Relaxed structures: Pm-3m TlCl(110) on Fd-3m Si(110)

1 cell of TlCl(110) on 1 of Si(110), with [001] along [1-10]; the film is strained by +1.2% and +1.2% in the plane and −0.9% along its normal. The learned potential PET-MAD placed the film on the substrate, for up to three pairs of terminations. DFT then relaxed up to 6 Å on each side of the interface, with the rest of the substrate held and the rest of the film rigid, and the same atoms of each slab alone.

The interface (7 Cl, 2 H, 24 Si and 7 Tl atoms), relaxed in r2SCAN+rVV10:
40
Lattice="3.8403 0 0 0 5.431 0 0 0 56" pbc="T T F"
H 0.008 2.223 7.394
H 1.932 4.58 7.394
Si 1.927 0.02 8.61
Si 0.008 1.355 8.611
Si 0.006 2.723 10.51
Si 1.927 4.077 10.509
Si 1.922 0.004 12.424
Si 0.004 1.359 12.423
Si 0 2.716 14.337
Si 1.92 4.073 14.337
Si 1.92 0 16.257
Si 0 1.358 16.257
Si 0 2.716 18.177
Si 1.92 4.073 18.177
Si 1.92 0 20.098
Si 0 1.358 20.098
Si 0 2.716 22.018
Si 1.92 4.073 22.018
Si 1.92 0 23.938
Si 0 1.358 23.938
Si 0.001 2.717 25.869
Si 1.921 4.077 25.862
Si 0.001 1.335 27.789
Si 1.921 5.423 27.785
Si 0.001 2.855 29.564
Si 1.921 4.167 29.754
Cl 3.836 1.872 31.557
Tl 1.909 5.014 32.462
Cl 3.807 3.862 35.238
Tl 1.882 1.329 35.334
Cl 3.801 1.203 37.885
Tl 1.881 3.919 37.885
Tl 1.881 1.203 40.545
Cl 3.801 3.919 40.545
Cl 3.801 1.203 43.205
Tl 1.881 3.919 43.205
Tl 1.887 1.206 45.922
Cl 3.798 3.919 45.976
Cl 3.794 1.204 48.509
Tl 1.874 3.916 48.556

The strained slab of Pm-3m TlCl(110) alone (7 Cl and 7 Tl atoms), relaxed in r2SCAN+rVV10:
14
Lattice="3.8403 0 0 0 5.431 0 0 0 30.24" pbc="T T F"
Cl 3.789 1.221 7.206
Tl 1.869 3.911 7.17
Cl 3.792 3.927 9.713
Tl 1.871 1.206 9.759
Cl 3.796 1.211 12.47
Tl 1.876 3.926 12.47
Tl 1.876 1.211 15.131
Cl 3.796 3.926 15.131
Cl 3.796 1.211 17.791
Tl 1.876 3.926 17.791
Tl 1.883 1.213 20.508
Cl 3.793 3.927 20.562
Cl 3.79 1.211 23.095
Tl 1.869 3.923 23.142
